Relaxed structures from a DFT study of Nb in place of Ga at the 180° domain wall on (21-30) in wurtzite GaN

They can include metastable forms and reference structures, such as a clean host or a free molecule. Learned potentials proposed many of the starting structures, and made any amorphous part.

The defect with the wall at one place (Ga107N108Nb, charge +2), relaxed in r2SCAN+rVV10:
216
Lattice="10.3488 0 0 0 8.4054 0 -0.0001 2.9988 28.1843" pbc="T T T"
N 2.782 0.244 0.39
N 7.957 0.243 0.39
Ga 4.757 0.259 0.395
Ga 9.931 0.259 0.394
N 0.195 2.028 0.74
Ga 2.17 2.012 0.74
N 5.369 2.029 0.741
Ga 7.344 2.011 0.739
N 2.778 5.657 1.441
Ga 4.757 5.661 1.446
N 7.952 5.657 1.44
Ga 9.931 5.66 1.445
Ga 2.148 7.441 1.74
Ga 7.322 7.441 1.739
N 0.21 7.449 1.756
N 5.385 7.45 1.757
Ga 4.734 2.649 2.44
Ga 9.908 2.649 2.438
N 2.793 2.651 2.453
N 7.968 2.651 2.452
N 0.207 4.44 2.799
Ga 2.15 4.446 2.783
N 5.381 4.44 2.801
Ga 7.323 4.445 2.782
N 2.789 8.052 3.486
Ga 4.735 8.055 3.482
N 7.963 8.052 3.485
Ga 9.909 8.054 3.48
N 0.202 1.446 3.833
Ga 2.15 1.443 3.825
N 5.376 1.447 3.836
Ga 7.323 1.443 3.823
N 2.789 5.047 4.531
Ga 4.736 5.048 4.521
N 7.963 5.046 4.529
Ga 9.909 5.047 4.516
N 0.202 6.847 4.869
Ga 2.151 6.848 4.854
N 5.376 6.848 4.872
Ga 7.325 6.848 4.853
Ga 9.91 2.045 5.548
N 2.788 2.047 5.57
Ga 4.737 2.046 5.553
N 7.963 2.046 5.567
N 0.203 3.844 5.91
Ga 2.15 3.846 5.896
N 5.375 3.846 5.918
Ga 7.322 3.845 5.894
Ga 4.736 7.449 6.588
N 7.962 7.449 6.603
Ga 9.909 7.449 6.582
N 2.788 7.45 6.606
N 0.2 0.842 6.95
Ga 2.148 0.843 6.932
Ga 7.32 0.842 6.929
N 5.373 0.843 6.955
Ga 4.736 4.449 7.631
N 7.96 4.446 7.647
Ga 9.907 4.45 7.614
N 2.786 4.449 7.652
N 0.199 6.246 7.986
Ga 2.146 6.249 7.964
N 5.372 6.249 7.992
Ga 7.317 6.247 7.962
N 2.783 1.444 8.69
Ga 4.731 1.446 8.664
N 7.956 1.442 8.685
Ga 9.9 1.445 8.651
N 0.199 3.242 9.025
Ga 2.145 3.239 8.997
N 5.363 3.245 9.04
Ga 7.307 3.238 8.996
Ga 4.734 6.848 9.708
Ga 9.901 6.849 9.691
N 2.79 6.855 9.723
N 7.962 6.853 9.718
Ga 2.148 8.644 10.05
Ga 7.305 8.642 10.045
N 0.205 8.642 10.057
N 5.367 8.646 10.073
Ga 9.875 3.892 10.688
N 2.784 3.849 10.774
N 7.958 3.846 10.756
Ga 4.741 3.855 10.76
N 0.186 5.644 11.082
Ga 2.172 5.645 11.055
N 5.353 5.641 11.087
Ga 7.329 5.639 11.05
Ga 9.892 9.227 11.727
N 2.762 9.26 11.797
Ga 4.763 9.275 11.773
N 7.942 9.257 11.777
N 0.135 2.642 12.113
Ga 2.208 2.619 12.081
N 5.362 2.648 12.144
Ga 7.332 2.626 12.094
N 2.228 6.247 12.924
N 7.412 6.248 12.912
Ga 0.264 6.314 12.879
Ga 5.428 6.263 12.91
Ga 2.857 8.018 13.28
N 4.823 8.033 13.273
Ga 7.998 8.024 13.271
N 9.988 8.053 13.276
Nb 0.23 3.249 13.954
N 7.481 3.245 13.953
N 2.195 3.26 13.994
Ga 5.451 3.252 13.974
N 4.819 5.04 14.29
Ga 2.897 5.098 14.301
Ga 7.984 5.068 14.286
N 9.995 5.075 14.289
Ga 0.301 8.588 14.996
Ga 5.454 8.64 14.986
N 7.402 8.646 14.99
N 2.231 8.652 14.994
N 4.825 2.045 15.331
N 9.998 2.021 15.347
Ga 2.9 2.011 15.391
Ga 7.985 2.028 15.357
N 2.237 5.648 16.028
Ga 5.458 5.65 16.049
N 7.412 5.645 16.025
Ga 0.305 5.674 16.104
Ga 2.883 7.449 16.407
N 4.823 7.449 16.374
Ga 8.034 7.447 16.398
N 9.988 7.45 16.385
N 2.236 2.643 17.075
Ga 5.458 2.646 17.098
N 7.411 2.642 17.072
Ga 0.304 2.65 17.159
Ga 2.882 4.448 17.441
N 4.824 4.446 17.412
Ga 8.038 4.446 17.434
N 9.993 4.441 17.411
Ga 0.287 8.049 18.145
N 2.231 8.048 18.111
Ga 5.458 8.046 18.131
N 7.406 8.046 18.109
Ga 2.877 9.842 18.492
N 4.82 9.847 18.454
Ga 8.036 9.843 18.484
N 9.988 9.843 18.465
N 2.229 5.045 19.146
N 7.406 5.044 19.145
Ga 0.283 5.049 19.184
Ga 5.457 5.047 19.172
Ga 2.87 6.844 19.52
N 4.816 6.845 19.493
Ga 8.04 6.844 19.517
N 9.989 6.845 19.495
Ga 0.281 10.448 20.226
N 2.226 10.449 20.192
Ga 5.454 10.449 20.213
N 7.402 10.448 20.191
N 4.814 3.843 20.531
N 9.987 3.842 20.533
Ga 2.868 3.844 20.555
Ga 8.039 3.843 20.553
N 2.225 7.447 21.228
Ga 5.452 7.447 21.247
N 7.4 7.446 21.227
Ga 0.278 7.446 21.252
Ga 2.866 9.245 21.596
N 4.812 9.246 21.575
Ga 8.037 9.245 21.595
N 9.985 9.243 21.578
Ga 0.277 4.444 22.287
N 2.224 4.445 22.266
Ga 5.451 4.444 22.283
N 7.399 4.445 22.265
Ga 2.864 6.244 22.629
N 4.811 6.243 22.612
Ga 8.037 6.243 22.628
N 9.985 6.242 22.613
Ga 0.275 9.847 23.328
N 2.223 9.848 23.311
Ga 5.449 9.848 23.325
N 7.398 9.848 23.31
Ga 2.865 3.243 23.661
N 4.811 3.243 23.651
Ga 8.039 3.242 23.66
N 9.985 3.243 23.651
N 2.223 6.843 24.346
N 7.398 6.843 24.346
Ga 0.276 6.846 24.357
Ga 5.451 6.847 24.355
Ga 2.866 8.64 24.699
N 4.811 8.643 24.694
Ga 8.039 8.64 24.698
N 9.985 8.642 24.695
Ga 0.277 3.844 25.397
N 2.219 3.85 25.38
Ga 5.451 3.844 25.397
N 7.393 3.849 25.38
Ga 2.866 5.641 25.741
N 4.807 5.639 25.728
Ga 8.04 5.64 25.741
N 9.981 5.638 25.728
N 2.216 9.245 26.424
N 7.39 9.245 26.424
Ga 0.278 9.254 26.44
Ga 5.452 9.254 26.44
Ga 2.844 11.034 26.734
N 4.822 11.038 26.74
Ga 8.018 11.034 26.733
N 9.997 11.038 26.74
Ga 0.257 6.278 27.44
N 2.232 6.261 27.441
Ga 5.431 6.278 27.44
N 7.406 6.261 27.44
Ga 2.844 8.031 27.785
N 4.818 8.046 27.791
Ga 8.018 8.03 27.784
N 9.992 8.046 27.79

The defect with the wall at one place (Ga107N108Nb, charge +2), relaxed in r2SCAN+rVV10:
216
Lattice="10.3488 0 0 0 8.4054 0 -0.0001 2.9988 28.1843" pbc="T T T"
N 2.782 0.244 0.391
N 7.956 0.244 0.39
Ga 4.756 0.259 0.396
Ga 9.93 0.259 0.395
N 0.194 2.028 0.74
Ga 2.169 2.012 0.74
N 5.368 2.029 0.741
Ga 7.343 2.012 0.739
N 2.778 5.657 1.441
Ga 4.757 5.661 1.446
N 7.952 5.657 1.439
Ga 9.931 5.661 1.444
Ga 2.148 7.442 1.741
Ga 7.322 7.441 1.74
N 0.21 7.449 1.756
N 5.384 7.45 1.758
Ga 4.734 2.65 2.44
Ga 9.908 2.649 2.438
N 2.793 2.651 2.454
N 7.967 2.651 2.453
N 0.207 4.44 2.798
Ga 2.149 4.446 2.782
N 5.381 4.441 2.8
Ga 7.323 4.446 2.781
N 2.789 8.052 3.487
Ga 4.734 8.055 3.483
N 7.963 8.052 3.486
Ga 9.909 8.055 3.48
N 0.202 1.446 3.834
Ga 2.149 1.443 3.825
N 5.376 1.447 3.836
Ga 7.323 1.443 3.824
N 2.789 5.048 4.53
Ga 4.735 5.048 4.52
N 7.963 5.047 4.527
Ga 9.909 5.048 4.515
N 0.202 6.847 4.87
Ga 2.151 6.849 4.856
N 5.376 6.848 4.873
Ga 7.325 6.848 4.854
Ga 9.91 2.045 5.549
N 2.788 2.047 5.57
Ga 4.736 2.046 5.553
N 7.963 2.047 5.568
N 0.203 3.844 5.908
Ga 2.15 3.847 5.894
N 5.375 3.846 5.915
Ga 7.322 3.846 5.891
N 7.962 7.449 6.606
N 2.787 7.45 6.609
Ga 4.736 7.45 6.589
Ga 9.909 7.451 6.583
Ga 2.148 0.843 6.933
Ga 7.32 0.843 6.93
N 0.2 0.844 6.952
N 5.373 0.845 6.956
N 2.787 4.45 7.648
Ga 4.734 4.449 7.627
N 7.96 4.448 7.643
Ga 9.906 4.45 7.61
N 0.2 6.245 7.987
Ga 2.148 6.248 7.971
N 5.372 6.248 7.994
Ga 7.319 6.247 7.967
N 2.783 1.447 8.692
Ga 4.733 1.444 8.669
N 7.957 1.445 8.687
Ga 9.902 1.444 8.658
N 0.2 3.245 9.019
Ga 2.146 3.246 8.997
N 5.364 3.247 9.035
Ga 7.308 3.244 8.993
N 2.783 6.845 9.731
N 7.959 6.846 9.725
Ga 4.732 6.85 9.703
Ga 9.903 6.853 9.685
Ga 2.147 8.641 10.042
Ga 7.306 8.641 10.038
N 0.2 8.648 10.067
N 5.363 8.649 10.079
Ga 9.877 3.887 10.681
Ga 4.741 3.849 10.752
N 2.781 3.858 10.769
N 7.956 3.854 10.751
N 0.198 5.646 11.111
N 5.372 5.644 11.11
Ga 7.307 5.648 11.088
Ga 2.145 5.657 11.104
N 2.785 9.247 11.816
N 7.961 9.243 11.797
Ga 9.88 9.203 11.768
Ga 4.742 9.251 11.806
N 0.137 2.641 12.101
Ga 2.214 2.623 12.069
N 5.359 2.64 12.132
Ga 7.333 2.628 12.078
N 2.777 6.255 12.833
Ga 4.761 6.28 12.808
N 7.949 6.266 12.822
Ga 9.899 6.327 12.771
Ga 2.18 8.03 13.172
N 5.36 8.05 13.181
Ga 7.329 8.045 13.161
N 0.195 8.066 13.178
N 7.482 3.24 13.939
Nb 0.231 3.253 13.943
N 2.201 3.25 13.983
Ga 5.451 3.253 13.96
N 4.843 5.024 14.311
Ga 2.884 5.063 14.344
Ga 7.944 5.052 14.306
N 10.031 5.062 14.305
Ga 0.274 8.601 15.041
Ga 5.433 8.648 15.028
N 7.423 8.649 15.007
N 2.24 8.651 15.017
Ga 7.99 2.023 15.35
N 9.997 2.028 15.348
N 4.823 2.05 15.326
Ga 2.901 2.001 15.384
N 2.23 5.649 16.037
Ga 5.458 5.647 16.045
N 7.409 5.649 16.027
Ga 0.302 5.67 16.099
Ga 2.88 7.45 16.4
N 4.817 7.441 16.378
N 9.981 7.44 16.393
Ga 8.033 7.45 16.391
N 2.238 2.644 17.07
Ga 5.459 2.65 17.096
N 7.412 2.644 17.066
Ga 0.305 2.653 17.158
Ga 2.883 4.444 17.448
N 4.824 4.447 17.415
Ga 8.04 4.443 17.437
N 9.993 4.442 17.415
N 2.231 8.045 18.111
Ga 5.459 8.045 18.135
N 7.405 8.044 18.108
Ga 0.288 8.048 18.151
Ga 2.876 9.841 18.488
N 4.82 9.847 18.451
Ga 8.035 9.843 18.479
N 9.988 9.843 18.462
N 2.228 5.045 19.149
N 7.405 5.045 19.145
Ga 0.282 5.048 19.186
Ga 5.457 5.047 19.173
Ga 2.87 6.844 19.521
N 4.816 6.845 19.495
Ga 8.039 6.845 19.517
N 9.988 6.844 19.498
Ga 0.28 10.447 20.225
N 2.226 10.448 20.19
Ga 5.454 10.448 20.211
N 7.401 10.448 20.188
N 4.814 3.843 20.532
N 9.987 3.841 20.534
Ga 2.868 3.842 20.556
Ga 8.039 3.842 20.553
N 2.225 7.446 21.23
Ga 5.452 7.447 21.249
N 7.399 7.446 21.228
Ga 0.278 7.445 21.254
Ga 2.865 9.245 21.596
N 4.812 9.246 21.574
Ga 8.036 9.245 21.593
N 9.985 9.244 21.578
Ga 0.276 4.444 22.288
N 2.224 4.444 22.267
Ga 5.451 4.444 22.284
N 7.398 4.444 22.265
Ga 2.864 6.243 22.63
N 4.811 6.243 22.613
Ga 8.037 6.243 22.629
N 9.985 6.242 22.614
Ga 0.274 9.847 23.328
N 2.223 9.848 23.31
Ga 5.448 9.848 23.325
N 7.397 9.848 23.309
Ga 2.865 3.242 23.661
N 4.811 3.243 23.651
Ga 8.038 3.242 23.66
N 9.985 3.242 23.652
N 2.223 6.843 24.347
N 7.397 6.843 24.346
Ga 0.276 6.846 24.357
Ga 5.45 6.847 24.356
Ga 2.865 8.64 24.699
N 4.811 8.643 24.694
Ga 8.039 8.64 24.698
N 9.985 8.643 24.695
Ga 0.276 3.844 25.398
N 2.218 3.849 25.381
Ga 5.451 3.844 25.397
N 7.393 3.849 25.38
Ga 2.866 5.641 25.741
N 4.806 5.639 25.728
Ga 8.04 5.64 25.741
N 9.981 5.638 25.729
N 2.215 9.246 26.424
N 7.389 9.245 26.423
Ga 0.277 9.254 26.44
Ga 5.452 9.254 26.439
Ga 2.843 11.034 26.735
N 4.822 11.039 26.741
Ga 8.017 11.034 26.734
N 9.996 11.038 26.74
Ga 0.256 6.278 27.441
N 2.231 6.261 27.441
Ga 5.43 6.278 27.441
N 7.405 6.261 27.44
Ga 2.844 8.031 27.785
N 4.818 8.047 27.791
Ga 8.018 8.031 27.784
N 9.992 8.046 27.79

The defect with the wall at one place (Ga107N108Nb, charge +2), relaxed in r2SCAN+rVV10:
216
Lattice="10.3488 0 0 0 8.4054 0 -0.0001 2.9988 28.1843" pbc="T T T"
N 2.785 0.243 0.393
N 7.959 0.244 0.392
Ga 4.759 0.259 0.397
Ga 9.934 0.259 0.397
N 0.198 2.027 0.741
Ga 2.173 2.011 0.741
N 5.372 2.028 0.742
Ga 7.346 2.012 0.741
N 2.781 5.657 1.442
Ga 4.76 5.661 1.447
N 7.955 5.657 1.441
Ga 9.934 5.66 1.446
Ga 2.151 7.441 1.742
Ga 7.325 7.441 1.742
N 0.213 7.449 1.758
N 5.387 7.449 1.759
Ga 4.737 2.649 2.44
Ga 9.911 2.649 2.439
N 2.796 2.651 2.454
N 7.971 2.651 2.453
N 0.21 4.44 2.8
Ga 2.152 4.446 2.783
N 5.384 4.44 2.801
Ga 7.326 4.446 2.783
N 2.792 8.051 3.488
Ga 4.737 8.055 3.484
N 7.966 8.052 3.487
Ga 9.912 8.054 3.482
N 0.205 1.446 3.834
Ga 2.152 1.442 3.825
N 5.379 1.447 3.836
Ga 7.326 1.443 3.824
N 2.792 5.047 4.53
Ga 4.738 5.048 4.521
N 7.966 5.047 4.529
Ga 9.912 5.047 4.517
N 0.205 6.846 4.872
Ga 2.155 6.847 4.857
N 5.379 6.847 4.873
Ga 7.328 6.848 4.856
Ga 9.913 2.045 5.549
N 2.791 2.046 5.568
Ga 4.739 2.046 5.553
N 7.966 2.047 5.568
N 0.206 3.844 5.912
Ga 2.154 3.846 5.896
N 5.378 3.845 5.917
Ga 7.325 3.846 5.894
N 2.79 7.448 6.608
Ga 4.738 7.449 6.59
N 7.965 7.449 6.607
Ga 9.913 7.449 6.585
Ga 2.152 0.842 6.931
Ga 7.323 0.843 6.929
N 0.203 0.842 6.951
N 5.377 0.844 6.954
N 2.789 4.447 7.648
Ga 4.737 4.449 7.628
N 7.964 4.449 7.647
Ga 9.91 4.45 7.615
N 0.203 6.245 7.992
Ga 2.152 6.247 7.972
N 5.375 6.248 7.996
Ga 7.321 6.248 7.969
N 2.787 1.445 8.686
Ga 4.735 1.444 8.666
N 7.962 1.446 8.685
Ga 9.907 1.442 8.656
N 0.202 3.242 9.026
Ga 2.153 3.243 9.005
N 5.371 3.245 9.037
Ga 7.315 3.244 8.997
N 2.784 6.846 9.732
Ga 4.734 6.849 9.708
N 7.963 6.848 9.728
Ga 9.909 6.848 9.694
Ga 2.152 8.646 10.043
Ga 7.312 8.645 10.034
N 0.202 8.648 10.065
N 5.371 8.652 10.075
Ga 4.734 3.855 10.743
Ga 9.89 3.88 10.69
N 2.78 3.847 10.766
N 7.956 3.848 10.763
N 0.196 5.647 11.123
Ga 2.148 5.647 11.095
N 5.366 5.648 11.119
Ga 7.306 5.651 11.084
Ga 4.738 9.239 11.797
Ga 9.895 9.2 11.766
N 2.789 9.252 11.802
N 7.963 9.259 11.798
N 0.192 2.635 12.14
Ga 2.202 2.639 12.127
Ga 7.287 2.632 12.087
N 5.364 2.645 12.164
N 7.966 6.25 12.84
Ga 4.736 6.255 12.844
Ga 9.893 6.299 12.814
N 2.787 6.246 12.851
Ga 7.33 8.044 13.142
Ga 2.185 8.044 13.156
N 5.36 8.041 13.172
N 0.192 8.055 13.174
N 2.711 3.249 13.888
Ga 4.74 3.269 13.873
N 7.988 3.275 13.853
Nb 9.958 3.264 13.892
N 5.351 5.041 14.222
N 0.165 5.074 14.244
Ga 2.248 5.063 14.242
Ga 7.309 5.088 14.212
Ga 0.289 8.599 15.032
N 2.242 8.636 15.008
N 7.428 8.647 14.991
Ga 5.428 8.657 15.013
Ga 2.856 1.997 15.39
N 4.828 2.031 15.354
Ga 7.976 1.988 15.4
N 10.051 2.018 15.382
N 7.42 5.651 16.046
N 2.249 5.654 16.062
Ga 5.434 5.657 16.088
Ga 0.298 5.684 16.151
Ga 2.889 7.448 16.393
N 4.821 7.45 16.375
Ga 8.039 7.438 16.384
N 9.981 7.451 16.393
N 2.237 2.643 17.083
Ga 5.453 2.646 17.085
N 7.412 2.655 17.068
Ga 0.316 2.655 17.167
Ga 2.883 4.44 17.445
N 4.819 4.438 17.422
N 9.991 4.437 17.426
Ga 8.043 4.457 17.433
N 2.236 8.047 18.109
N 7.411 8.049 18.102
Ga 5.464 8.051 18.135
Ga 0.294 8.055 18.155
Ga 2.883 9.839 18.492
Ga 8.042 9.841 18.488
N 9.99 9.846 18.472
N 4.827 9.851 18.456
N 7.408 5.045 19.147
Ga 0.287 5.049 19.197
N 2.231 5.044 19.151
Ga 5.46 5.046 19.179
Ga 2.873 6.845 19.518
N 4.82 6.846 19.493
Ga 8.041 6.847 19.515
N 9.991 6.846 19.499
Ga 0.284 10.448 20.232
N 2.231 10.448 20.195
Ga 5.456 10.45 20.214
N 7.404 10.451 20.191
N 4.817 3.843 20.537
N 9.99 3.842 20.541
Ga 2.871 3.843 20.559
Ga 8.042 3.845 20.556
N 2.229 7.446 21.23
Ga 5.455 7.447 21.249
N 7.403 7.447 21.228
Ga 0.281 7.447 21.256
Ga 2.869 9.244 21.599
N 4.816 9.246 21.577
Ga 8.04 9.246 21.596
N 9.988 9.244 21.583
Ga 0.28 4.444 22.293
N 2.227 4.445 22.27
Ga 5.454 4.444 22.288
N 7.402 4.445 22.269
Ga 2.867 6.244 22.631
N 4.815 6.244 22.614
Ga 8.04 6.245 22.63
N 9.988 6.243 22.617
Ga 0.278 9.847 23.332
N 2.226 9.848 23.314
Ga 5.452 9.848 23.327
N 7.401 9.848 23.312
Ga 2.868 3.242 23.664
N 4.814 3.243 23.655
Ga 8.042 3.243 23.663
N 9.988 3.242 23.657
N 2.227 6.843 24.349
N 7.401 6.843 24.348
Ga 0.28 6.847 24.36
Ga 5.454 6.847 24.358
Ga 2.869 8.64 24.702
N 4.814 8.643 24.697
Ga 8.043 8.64 24.701
N 9.988 8.642 24.699
Ga 0.28 3.844 25.402
N 2.222 3.849 25.384
Ga 5.454 3.844 25.4
N 7.396 3.849 25.383
Ga 2.87 5.64 25.743
N 4.81 5.639 25.73
Ga 8.044 5.641 25.743
N 9.984 5.638 25.731
N 2.219 9.245 26.427
N 7.393 9.246 26.426
Ga 0.281 9.253 26.443
Ga 5.456 9.254 26.442
Ga 2.847 11.034 26.737
N 4.825 11.038 26.743
Ga 8.021 11.034 26.736
N 10 11.037 26.743
Ga 0.26 6.278 27.442
N 2.235 6.261 27.443
Ga 5.434 6.278 27.442
N 7.409 6.262 27.442
Ga 2.847 8.03 27.787
N 4.822 8.046 27.792
Ga 8.021 8.03 27.786
N 9.995 8.045 27.793

The defect with the wall at one place (Ga107N108Nb, charge +2), relaxed in r2SCAN+rVV10:
216
Lattice="10.3488 0 0 0 8.4054 0 -0.0001 2.9988 28.1843" pbc="T T T"
N 2.785 0.244 0.392
N 7.959 0.244 0.392
Ga 4.759 0.259 0.397
Ga 9.933 0.258 0.397
N 0.197 2.027 0.742
Ga 2.172 2.011 0.741
N 5.371 2.028 0.742
Ga 7.346 2.011 0.741
N 2.781 5.657 1.443
Ga 4.76 5.66 1.448
N 7.955 5.657 1.442
Ga 9.934 5.66 1.447
Ga 2.151 7.441 1.742
Ga 7.325 7.441 1.742
N 0.213 7.449 1.758
N 5.387 7.449 1.759
Ga 4.737 2.649 2.441
Ga 9.911 2.648 2.44
N 2.796 2.651 2.454
N 7.971 2.651 2.454
N 0.21 4.439 2.801
Ga 2.152 4.446 2.784
N 5.384 4.44 2.802
Ga 7.326 4.446 2.784
N 2.792 8.052 3.488
Ga 4.738 8.055 3.484
N 7.966 8.052 3.488
Ga 9.912 8.054 3.482
N 0.206 1.446 3.835
Ga 2.153 1.443 3.826
N 5.38 1.446 3.837
Ga 7.327 1.443 3.826
N 2.793 5.047 4.531
Ga 4.739 5.048 4.521
N 7.967 5.047 4.531
Ga 9.913 5.047 4.518
N 0.206 6.847 4.871
Ga 2.155 6.848 4.857
N 5.38 6.847 4.873
Ga 7.329 6.848 4.856
N 2.792 2.047 5.569
Ga 4.74 2.046 5.554
N 7.967 2.047 5.57
Ga 9.914 2.045 5.551
N 0.206 3.844 5.913
Ga 2.155 3.846 5.897
N 5.38 3.845 5.917
Ga 7.326 3.846 5.896
N 2.792 7.449 6.607
Ga 4.74 7.45 6.589
N 7.966 7.449 6.607
Ga 9.914 7.45 6.585
Ga 2.154 0.843 6.933
Ga 7.325 0.843 6.932
N 0.205 0.843 6.953
N 5.378 0.844 6.956
N 2.791 4.447 7.649
Ga 4.738 4.449 7.628
N 7.966 4.448 7.65
Ga 9.912 4.45 7.617
N 0.205 6.246 7.99
Ga 2.154 6.248 7.971
N 5.377 6.248 7.994
Ga 7.323 6.248 7.969
N 2.789 1.446 8.688
Ga 4.737 1.445 8.667
N 7.963 1.445 8.689
Ga 9.908 1.444 8.657
N 0.204 3.243 9.029
Ga 2.156 3.244 9.007
N 5.374 3.246 9.037
Ga 7.317 3.243 9.001
N 2.786 6.848 9.728
Ga 4.736 6.849 9.704
N 7.965 6.848 9.727
Ga 9.909 6.85 9.69
Ga 2.156 8.647 10.048
Ga 7.316 8.644 10.043
N 0.204 8.65 10.068
N 5.373 8.649 10.076
Ga 4.738 3.854 10.746
Ga 9.894 3.88 10.694
N 7.959 3.848 10.771
N 2.783 3.851 10.768
N 0.199 5.651 11.115
Ga 2.152 5.654 11.093
N 5.37 5.651 11.114
Ga 7.31 5.655 11.087
N 2.784 9.244 11.808
Ga 4.738 9.24 11.791
N 7.959 9.247 11.808
Ga 9.893 9.204 11.763
N 0.198 2.644 12.148
Ga 2.212 2.637 12.124
Ga 7.285 2.625 12.087
N 5.36 2.646 12.162
N 2.786 6.259 12.846
Ga 4.739 6.251 12.836
N 7.966 6.253 12.842
Ga 9.896 6.291 12.803
N 5.375 8.045 13.195
N 0.208 8.057 13.193
Ga 2.158 8.055 13.198
Ga 7.31 8.052 13.195
N 2.767 3.245 13.899
Ga 4.74 3.249 13.901
N 7.98 3.244 13.892
Nb 9.937 3.254 13.904
N 5.346 5.04 14.213
N 0.182 5.063 14.22
Ga 2.259 5.068 14.227
Ga 7.307 5.083 14.204
Ga 9.927 8.623 14.915
N 2.771 8.657 14.917
Ga 4.761 8.666 14.912
N 7.964 8.659 14.906
N 0.187 2.039 15.281
Ga 2.254 2.023 15.304
N 5.354 2.046 15.265
Ga 7.311 1.991 15.298
N 7.415 5.639 16.04
N 2.245 5.645 16.051
Ga 0.299 5.686 16.13
Ga 5.433 5.66 16.076
Ga 2.863 7.423 16.43
N 4.83 7.434 16.398
Ga 8.014 7.41 16.424
N 10 7.435 16.409
N 7.419 2.65 17.095
N 2.248 2.651 17.106
Ga 5.435 2.659 17.136
Ga 0.297 2.666 17.199
Ga 2.883 4.442 17.44
N 4.811 4.447 17.419
Ga 8.039 4.438 17.425
N 9.987 4.444 17.414
Ga 5.46 8.049 18.129
Ga 0.289 8.053 18.144
N 2.226 8.051 18.116
N 7.401 8.052 18.111
Ga 2.879 9.838 18.491
N 4.814 9.842 18.463
Ga 8.038 9.847 18.477
N 9.984 9.839 18.47
N 2.227 5.046 19.147
N 7.407 5.046 19.142
Ga 0.283 5.055 19.192
Ga 5.46 5.052 19.179
Ga 2.871 6.843 19.524
N 4.817 6.848 19.497
Ga 8.04 6.844 19.52
N 9.988 6.849 19.498
Ga 0.282 10.447 20.233
N 2.227 10.447 20.194
Ga 5.457 10.448 20.22
N 7.403 10.447 20.191
N 4.815 3.843 20.533
N 9.987 3.842 20.535
Ga 2.867 3.843 20.555
Ga 8.037 3.843 20.551
N 2.225 7.447 21.232
Ga 5.452 7.447 21.25
N 7.4 7.447 21.23
Ga 0.278 7.446 21.254
Ga 2.866 9.246 21.599
N 4.813 9.246 21.579
Ga 8.037 9.246 21.596
N 9.985 9.244 21.583
Ga 0.277 4.444 22.289
N 2.225 4.444 22.267
Ga 5.451 4.444 22.286
N 7.399 4.444 22.266
Ga 2.865 6.243 22.632
N 4.812 6.243 22.615
Ga 8.038 6.243 22.63
N 9.986 6.242 22.616
Ga 0.276 9.847 23.332
N 2.224 9.848 23.314
Ga 5.45 9.847 23.329
N 7.399 9.848 23.313
Ga 2.866 3.243 23.663
N 4.812 3.243 23.653
Ga 8.04 3.243 23.661
N 9.986 3.243 23.654
N 2.225 6.843 24.349
N 7.399 6.843 24.348
Ga 0.278 6.846 24.359
Ga 5.452 6.846 24.358
Ga 2.867 8.64 24.702
N 4.812 8.643 24.698
Ga 8.041 8.64 24.701
N 9.987 8.642 24.699
Ga 0.278 3.844 25.4
N 2.22 3.849 25.383
Ga 5.453 3.844 25.399
N 7.395 3.849 25.382
Ga 2.868 5.64 25.743
N 4.809 5.639 25.73
Ga 8.042 5.64 25.743
N 9.983 5.638 25.731
N 2.217 9.245 26.427
N 7.392 9.245 26.426
Ga 0.28 9.253 26.443
Ga 5.454 9.253 26.442
Ga 2.845 11.034 26.736
N 4.824 11.038 26.742
Ga 8.019 11.034 26.736
N 9.998 11.037 26.742
Ga 0.259 6.277 27.442
N 2.234 6.262 27.443
Ga 5.433 6.278 27.443
N 7.408 6.261 27.442
Ga 2.846 8.031 27.787
N 4.821 8.046 27.793
Ga 8.02 8.03 27.787
N 9.994 8.045 27.793
